Relaxed crystal structures

KInCr2O8 (R-3), relaxed in r2SCAN+rVV10:
{"group": "R-3", "cell": {"a": 5.123, "c": 21.693}, "sites": [["K", "3a", 0, 0, 0], ["In", "3b", 0, 0, 0.5], ["Cr", "6c", 0, 0, 0.2484], ["O", "6c", 0, 0, 0.322], ["O", "18f", 0.0207, 0.3654, 0.8912]]}

LiGaMo2O8 (P-1), relaxed in r2SCAN+rVV10:
{"group": "P-1", "cell": {"a": 6.721, "b": 7.135, "c": 7.078, "alpha": 90.71, "beta": 110.31, "gamma": 105.84}, "sites": [["Li", "2i", 0.2255, 0.0522, 0.2362], ["Ga", "2i", 0.3983, 0.598, 0.8188], ["Mo", "2i", 0.1799, 0.5387, 0.2718], ["Mo", "2i", 0.331, 0.0739, 0.7891], ["O", "2i", 0.0942, 0.9798, 0.8416], ["O", "2i", 0.1145, 0.5444, 0.8646], ["O", "2i", 0.2285, 0.5452, 0.5332], ["O", "2i", 0.2455, 0.0664, 0.5311], ["O", "2i", 0.2946, 0.7804, 0.2367], ["O", "2i", 0.3175, 0.3692, 0.2308], ["O", "2i", 0.4135, 0.3411, 0.8832], ["O", "2i", 0.476, 0.879, 0.8495]]}

LiAlMo2O8 (P-1), relaxed in r2SCAN+rVV10:
{"group": "P-1", "cell": {"a": 6.614, "b": 7.036, "c": 7.038, "alpha": 90.77, "beta": 110.51, "gamma": 105.78}, "sites": [["Li", "2i", 0.229, 0.0529, 0.2348], ["Al", "2i", 0.4053, 0.5985, 0.8243], ["Mo", "2i", 0.1788, 0.5346, 0.2791], ["Mo", "2i", 0.3321, 0.0759, 0.7894], ["O", "2i", 0.0928, 0.983, 0.8438], ["O", "2i", 0.1205, 0.5501, 0.855], ["O", "2i", 0.2425, 0.5404, 0.5448], ["O", "2i", 0.244, 0.0709, 0.5301], ["O", "2i", 0.29, 0.7788, 0.2395], ["O", "2i", 0.318, 0.3682, 0.2247], ["O", "2i", 0.4193, 0.3467, 0.8875], ["O", "2i", 0.4717, 0.8734, 0.8466]]}

NaAlMo2O8 (C2/c), relaxed in r2SCAN+rVV10:
{"group": "C2/c", "cell": {"a": 9.626, "b": 5.171, "c": 13.082, "beta": 91.22}, "sites": [["Na", "4e", 0, 0.0835, 0.25], ["Al", "4a", 0, 0, 0], ["Mo", "8f", 0.177, 0.4613, 0.6203], ["O", "8f", 0.072, 0.1742, 0.6159], ["O", "8f", 0.0983, 0.3033, 0.041], ["O", "8f", 0.1499, 0.1008, 0.4208], ["O", "8f", 0.1771, 0.4115, 0.2421]]}

RbAlMo2O8 (P-3m1), relaxed in r2SCAN+rVV10:
{"group": "P-3m1", "cell": {"a": 5.551, "c": 7.289}, "sites": [["Rb", "1a", 0, 0, 0], ["Al", "1b", 0, 0, 0.5], ["Mo", "2d", "1/3", "2/3", 0.2715], ["O", "2d", "1/3", "2/3", 0.0349], ["O", "6i", 0.1579, 0.8421, 0.3478]]}
